Relaxed structures: P-6m2 MoC(11-20) on P-1 HfZrO4(101) [baddeleyite (-101)]

5 cells of MoC(11-20) on 2 of HfZrO4(101), with [1-100] along [010]; the film is strained by +3.1% and −4.4% in the plane and +0.2% along its normal. The learned potential PET-MAD placed the film on the substrate, for up to three pairs of terminations. DFT then relaxed up to 6 Å on each side of the interface, with the rest of the substrate held and the rest of the film rigid, and the same atoms of each slab alone.

The interface (40 C, 20 Hf, 40 Mo, 80 O and 20 Zr atoms), relaxed in r2SCAN+rVV10:
200
Lattice="5.1936 0 0 0.0019 13.476 0 0 0 44.8" pbc="T T F"
O 4.848 0.855 6.943
O 4.849 7.593 6.943
O 4.019 3.836 7.865
Zr 5.077 5.802 7.887
O 4.02 10.574 7.865
Zr 5.077 12.54 7.887
O 1.297 4.189 8.081
O 1.298 10.927 8.081
Zr 0.15 2.324 8.266
Zr 0.151 9.062 8.266
O 1.014 0.339 8.931
O 1.015 7.077 8.931
O 3.562 6.022 9.12
O 3.563 12.759 9.12
Hf 2.811 4.038 9.563
Hf 2.812 10.777 9.563
O 3.916 2.04 9.772
O 3.916 8.778 9.772
O 1.409 2.516 10.101
O 1.41 9.254 10.101
Hf 2.447 0.568 10.314
Hf 2.448 7.306 10.314
O 1.786 5.343 10.841
O 1.787 12.081 10.841
O 4.363 4.213 11.032
O 4.364 10.951 11.032
Zr 5.024 2.322 11.698
Zr 5.025 9.059 11.698
O 3.986 0.323 11.848
O 3.987 7.061 11.848
O 1.322 0.786 12.097
O 1.323 7.524 12.097
Zr 0.268 5.521 12.202
Zr 0.269 12.259 12.202
O 0.917 3.595 12.874
O 0.918 10.333 12.874
O 3.504 2.486 13.065
O 3.505 9.224 13.065
Hf 2.853 0.533 13.676
Hf 2.854 7.271 13.676
O 3.889 5.287 13.824
O 3.89 12.025 13.824
O 1.396 5.774 14.079
O 1.397 12.512 14.079
Hf 2.43 3.79 14.227
Hf 2.431 10.528 14.227
O 1.78 1.837 14.839
O 1.781 8.575 14.839
O 4.367 0.728 15.029
O 4.368 7.466 15.029
Zr 5.013 5.521 15.675
Zr 5.015 12.259 15.675
O 3.96 3.54 15.814
O 3.961 10.278 15.814
O 1.311 4.016 16.057
O 1.312 10.754 16.057
Zr 0.258 2.035 16.197
Zr 0.259 8.773 16.197
O 0.903 0.089 16.842
O 0.904 6.827 16.842
O 3.492 5.718 17.033
O 3.493 12.456 17.033
Hf 2.841 3.766 17.645
Hf 2.842 10.504 17.645
O 3.875 1.782 17.792
O 3.876 8.52 17.792
O 1.383 2.268 18.047
O 1.383 9.006 18.047
Hf 2.417 0.285 18.195
Hf 2.418 7.023 18.195
O 1.767 5.07 18.807
O 1.768 11.808 18.807
O 4.354 3.961 18.997
O 4.355 10.699 18.997
Zr 5 2.016 19.643
Zr 5.001 8.754 19.643
O 3.946 0.034 19.782
O 3.947 6.772 19.782
O 1.298 0.511 20.025
O 1.299 7.249 20.025
Zr 0.245 5.267 20.165
Zr 0.246 12.005 20.165
O 0.891 3.322 20.81
O 0.892 10.06 20.81
O 3.478 2.213 21.001
O 3.479 8.951 21.001
Hf 2.819 0.291 21.615
Hf 2.82 6.979 21.61
O 3.871 11.783 21.743
O 3.863 5.001 21.775
O 1.376 12.241 22.012
O 1.359 5.479 22.057
Hf 2.427 10.262 22.132
Hf 2.396 3.496 22.212
O 1.762 8.314 22.748
O 1.703 1.571 22.764
O 4.342 7.165 22.941
O 4.342 0.455 22.969
Zr 4.991 5.24 23.648
Zr 5.03 12.019 23.569
O 3.992 10.088 23.669
O 3.95 3.36 23.813
O 1.34 10.49 23.985
O 1.31 3.693 24.089
Zr 0.205 8.507 24.073
Zr 0.166 1.786 24.197
O 0.893 6.627 24.732
O 0.918 13.349 24.765
O 3.433 5.423 25.086
O 3.619 12.098 25.099
O 3.535 1.52 25.38
O 3.687 8.316 25.391
Hf 2.817 10.19 25.511
Hf 2.736 3.519 25.804
O 1.243 8.823 26.006
Hf 2.449 -0.001 26.085
Hf 2.429 6.864 26.063
O 1.021 2.029 26.294
O 1.092 4.736 26.534
O 1.651 11.481 26.613
Mo 0.194 3.384 27.81
C 3.692 4.634 27.802
Mo 0.214 8.667 27.777
C 3.825 10.102 27.843
Mo 0.125 11.513 27.842
Mo 0.113 0.729 27.905
C 3.708 2.104 27.933
Mo 0.158 6.032 27.913
C 3.81 7.368 27.938
C 3.785 12.859 27.948
Mo 2.759 0.677 29.234
Mo 2.778 3.365 29.242
Mo 2.791 6.054 29.229
Mo 2.804 8.758 29.194
C 1.044 10.089 29.198
Mo 2.771 11.448 29.21
C 1.039 2.046 29.285
C 1.042 4.693 29.287
C 1.064 7.409 29.267
C 1.032 12.815 29.263
Mo 0.164 0.671 30.712
C 3.632 2.017 30.713
Mo 0.169 3.368 30.715
C 3.632 4.722 30.705
Mo 0.166 6.064 30.71
C 3.638 7.417 30.695
Mo 0.177 8.758 30.69
C 3.627 10.105 30.655
Mo 0.152 11.451 30.686
C 3.622 12.79 30.682
Mo 2.758 8.759 32.137
C 1.039 10.106 32.15
Mo 2.756 11.451 32.136
Mo 2.753 0.671 32.154
C 1.042 2.019 32.169
Mo 2.757 3.368 32.158
C 1.042 4.717 32.167
Mo 2.758 6.064 32.151
C 1.04 7.415 32.157
C 1.038 12.794 32.157
Mo 0.159 0.674 33.607
C 3.628 2.018 33.606
Mo 0.159 3.369 33.607
C 3.629 4.713 33.606
Mo 0.159 6.064 33.607
C 3.629 7.408 33.606
Mo 0.16 8.759 33.607
C 3.629 10.104 33.606
Mo 0.16 11.455 33.607
C 3.63 12.799 33.606
Mo 2.758 0.673 35.065
C 1.027 2.017 35.051
Mo 2.759 3.368 35.065
C 1.028 4.712 35.051
Mo 2.759 6.064 35.065
C 1.028 7.407 35.051
Mo 2.76 8.759 35.065
C 1.029 10.103 35.051
Mo 2.76 11.454 35.065
C 1.029 12.798 35.051
Mo 0.181 0.673 36.522
C 3.662 2.016 36.518
Mo 0.181 3.369 36.522
C 3.663 4.711 36.518
Mo 0.182 6.064 36.522
C 3.663 7.406 36.518
Mo 0.182 8.759 36.522
C 3.663 10.101 36.518
Mo 0.182 11.454 36.522
C 3.664 12.796 36.518
C 1.194 2.015 37.76
C 1.195 4.71 37.76
C 1.195 7.405 37.76
C 1.196 10.101 37.76
C 1.196 12.796 37.76
Mo 2.674 0.674 37.872
Mo 2.674 3.369 37.872
Mo 2.675 6.064 37.872
Mo 2.675 8.759 37.872
Mo 2.675 11.455 37.872

The strained slab of P-6m2 MoC(11-20) alone (40 C and 40 Mo atoms), relaxed in r2SCAN+rVV10:
80
Lattice="5.1936 0 0 0.0019 13.476 0 0 0 23.04" pbc="T T F"
Mo 0.106 0.714 6.527
Mo 0.107 3.41 6.527
Mo 0.107 6.105 6.527
Mo 0.107 8.8 6.527
Mo 0.108 11.495 6.527
C 3.793 2.062 6.607
C 3.793 4.757 6.607
C 3.794 7.452 6.607
C 3.794 10.147 6.607
C 3.794 12.842 6.607
Mo 2.798 0.714 7.889
C 1.083 2.062 7.883
Mo 2.798 3.41 7.889
C 1.083 4.757 7.883
Mo 2.799 6.105 7.889
C 1.084 7.452 7.883
Mo 2.799 8.8 7.889
C 1.084 10.148 7.883
Mo 2.799 11.495 7.889
C 1.085 12.843 7.883
Mo 0.194 0.714 9.339
C 3.66 2.062 9.347
Mo 0.194 3.41 9.339
C 3.66 4.757 9.347
Mo 0.195 6.105 9.339
C 3.661 7.452 9.347
Mo 0.195 8.8 9.339
C 3.661 10.147 9.347
Mo 0.195 11.495 9.339
C 3.662 12.842 9.347
Mo 2.782 0.714 10.796
C 1.064 2.062 10.8
Mo 2.782 3.409 10.796
C 1.065 4.757 10.8
Mo 2.782 6.104 10.796
C 1.065 7.452 10.8
Mo 2.783 8.8 10.796
C 1.065 10.148 10.8
Mo 2.783 11.495 10.796
C 1.066 12.843 10.8
Mo 0.186 0.716 12.252
C 3.656 2.06 12.251
Mo 0.187 3.411 12.252
C 3.656 4.755 12.251
Mo 0.187 6.106 12.252
C 3.657 7.45 12.251
Mo 0.187 8.801 12.252
C 3.657 10.145 12.251
Mo 0.188 11.496 12.252
C 3.658 12.841 12.251
Mo 2.786 0.715 13.71
C 1.055 2.059 13.696
Mo 2.787 3.41 13.71
C 1.056 4.754 13.696
Mo 2.787 6.105 13.71
C 1.056 7.449 13.696
Mo 2.787 8.801 13.71
C 1.056 10.144 13.696
Mo 2.788 11.496 13.71
C 1.057 12.839 13.696
Mo 0.209 0.715 15.167
C 3.69 2.057 15.163
Mo 0.209 3.41 15.167
C 3.691 4.753 15.163
Mo 0.209 6.106 15.167
C 3.691 7.448 15.163
Mo 0.21 8.801 15.167
C 3.691 10.143 15.163
Mo 0.21 11.496 15.167
C 3.692 12.838 15.163
C 1.222 2.057 16.406
C 1.223 4.752 16.406
C 1.223 7.447 16.406
C 1.224 10.142 16.406
C 1.224 12.837 16.406
Mo 2.702 0.716 16.518
Mo 2.702 3.411 16.518
Mo 2.702 6.106 16.518
Mo 2.703 8.801 16.518
Mo 2.703 11.496 16.518

The interface (40 C, 20 Hf, 40 Mo, 80 O and 20 Zr atoms), relaxed in r2SCAN+rVV10:
200
Lattice="5.1936 0 0 0.0019 13.476 0 0 0 44.8" pbc="T T F"
O 3.058 5.844 6.95
O 3.059 12.582 6.95
O 3.867 2.094 7.851
Hf 2.816 4.057 7.877
O 3.868 8.832 7.851
Hf 2.817 10.795 7.877
O 1.419 2.438 8.056
O 1.42 9.175 8.056
Hf 2.558 0.579 8.259
Hf 2.559 7.317 8.259
O 1.662 5.322 8.89
O 1.663 12.06 8.89
O 4.304 4.267 9.119
O 4.305 11.005 9.119
Zr 5.082 2.293 9.553
Zr 5.083 9.031 9.553
O 3.954 0.296 9.763
O 3.955 7.034 9.763
O 1.316 0.764 10.08
O 1.317 7.502 10.08
Zr 0.256 5.556 10.303
Zr 0.257 12.294 10.303
O 0.926 3.598 10.839
O 0.927 10.336 10.839
O 3.525 2.464 11.043
O 3.526 9.202 11.043
Hf 2.854 0.568 11.669
Hf 2.855 7.306 11.669
O 3.876 5.305 11.831
O 3.877 12.043 11.831
O 1.389 5.781 12.096
O 1.39 12.519 12.096
Hf 2.434 3.766 12.201
Hf 2.435 10.504 12.201
O 1.78 1.837 12.843
O 1.781 8.575 12.843
O 4.367 0.728 13.034
O 4.368 7.466 13.034
Zr 5.013 5.521 13.679
Zr 5.015 12.259 13.679
O 3.96 3.54 13.819
O 3.961 10.278 13.819
O 1.311 4.016 14.062
O 1.312 10.754 14.062
Zr 0.258 2.035 14.201
Zr 0.259 8.773 14.201
O 0.903 0.089 14.847
O 0.904 6.827 14.847
O 3.492 5.718 15.037
O 3.493 12.456 15.037
Hf 2.841 3.766 15.649
Hf 2.842 10.504 15.649
O 3.875 1.782 15.797
O 3.876 8.52 15.797
O 1.383 2.268 16.052
O 1.383 9.006 16.052
Hf 2.417 0.285 16.199
Hf 2.418 7.023 16.199
O 1.767 5.07 16.811
O 1.768 11.808 16.811
O 4.354 3.961 17.002
O 4.355 10.699 17.002
Zr 5 2.016 17.647
Zr 5.001 8.754 17.647
O 3.946 0.034 17.787
O 3.947 6.772 17.787
O 1.298 0.511 18.03
O 1.299 7.249 18.03
Zr 0.245 5.267 18.169
Zr 0.246 12.005 18.169
O 0.891 3.322 18.815
O 0.892 10.06 18.815
O 3.478 2.213 19.005
O 3.479 8.951 19.005
Hf 2.828 0.261 19.617
Hf 2.829 6.998 19.617
O 3.863 5.015 19.765
O 3.864 11.753 19.765
O 1.37 5.501 20.02
O 1.371 12.239 20.02
Hf 2.404 3.517 20.168
Hf 2.405 10.255 20.168
O 1.754 1.565 20.779
O 1.755 8.303 20.779
O 4.341 0.456 20.97
O 4.342 7.194 20.97
Zr 4.997 5.277 21.612
Zr 5 11.968 21.608
O 3.934 3.298 21.74
O 3.94 9.992 21.769
O 1.276 3.743 21.993
O 1.294 10.458 22.036
Zr 0.212 1.769 22.103
Zr 0.242 8.479 22.19
O 0.928 6.56 22.767
O 0.873 13.306 22.753
O 3.469 12.155 22.944
O 3.463 5.445 22.97
O 3.801 1.583 23.643
Hf 2.784 3.525 23.553
Hf 2.818 10.215 23.622
O 3.844 8.327 23.794
O 1.303 2.008 23.981
Hf 2.421 0.011 24.076
O 1.333 8.687 24.084
Hf 2.455 6.775 24.19
O 1.704 4.853 24.734
O 1.732 11.601 24.705
O 4.166 3.595 25.084
O 4.346 10.402 25.05
O 4.226 6.484 25.377
O 4.094 13.302 25.398
Zr 4.982 1.691 25.491
Zr 5.039 8.497 25.821
O 1.385 0.314 25.991
Zr 0.193 11.817 26.047
Zr 0.177 4.994 26.067
O 1.597 7.016 26.282
O 1.516 9.757 26.546
O 0.965 2.982 26.616
Mo 2.386 0.207 27.775
Mo 2.473 3.053 27.848
Mo 2.409 8.397 27.809
C 4.112 9.659 27.807
C 3.964 1.633 27.866
Mo 2.492 5.737 27.906
C 4.096 7.133 27.915
Mo 2.447 11.045 27.924
C 4.012 4.391 27.957
C 3.979 12.386 27.954
Mo 4.989 0.298 29.202
C 1.558 1.625 29.207
Mo 5.021 2.986 29.217
Mo 5.033 5.693 29.234
Mo 5.016 8.383 29.244
Mo 5.004 11.073 29.239
C 1.569 4.355 29.266
C 1.565 7.062 29.28
C 1.56 9.706 29.294
C 1.537 12.424 29.271
Mo 2.422 0.298 30.698
C 4.165 1.644 30.664
Mo 2.448 2.99 30.694
C 4.174 4.331 30.687
Mo 2.437 5.686 30.715
C 4.164 7.033 30.715
Mo 2.433 8.383 30.719
C 4.163 9.737 30.712
Mo 2.435 11.08 30.718
C 4.156 12.432 30.704
Mo 5.035 0.299 32.145
Mo 5.038 2.991 32.142
C 1.561 1.645 32.157
C 1.564 4.335 32.161
Mo 5.041 5.686 32.158
C 1.559 7.034 32.172
Mo 5.038 8.383 32.163
C 1.559 9.731 32.173
Mo 5.037 11.079 32.158
C 1.561 12.43 32.164
Mo 2.44 0.299 33.612
C 4.165 1.643 33.611
Mo 2.441 2.994 33.612
C 4.165 4.338 33.611
Mo 2.441 5.689 33.612
C 4.165 7.033 33.611
Mo 2.441 8.384 33.612
C 4.166 9.728 33.611
Mo 2.442 11.079 33.612
C 4.166 12.424 33.611
Mo 5.034 0.298 35.071
C 1.572 1.642 35.056
Mo 5.034 2.993 35.071
C 1.572 4.337 35.056
Mo 5.035 5.688 35.071
C 1.573 7.032 35.056
Mo 5.035 8.383 35.071
C 1.573 9.727 35.056
Mo 5.035 11.079 35.071
C 1.573 12.422 35.056
Mo 2.418 0.298 36.527
C 4.13 1.64 36.524
Mo 2.418 2.993 36.527
C 4.131 4.336 36.524
Mo 2.419 5.689 36.527
C 4.131 7.031 36.524
Mo 2.419 8.384 36.527
C 4.132 9.726 36.524
Mo 2.419 11.079 36.527
C 4.132 12.421 36.524
C 1.405 1.639 37.766
C 1.405 4.335 37.766
C 1.405 7.03 37.766
C 1.406 9.725 37.766
C 1.406 12.42 37.766
Mo 5.119 0.299 37.878
Mo 5.119 2.994 37.878
Mo 5.119 5.689 37.878
Mo 5.12 8.384 37.878
Mo 5.12 11.079 37.878
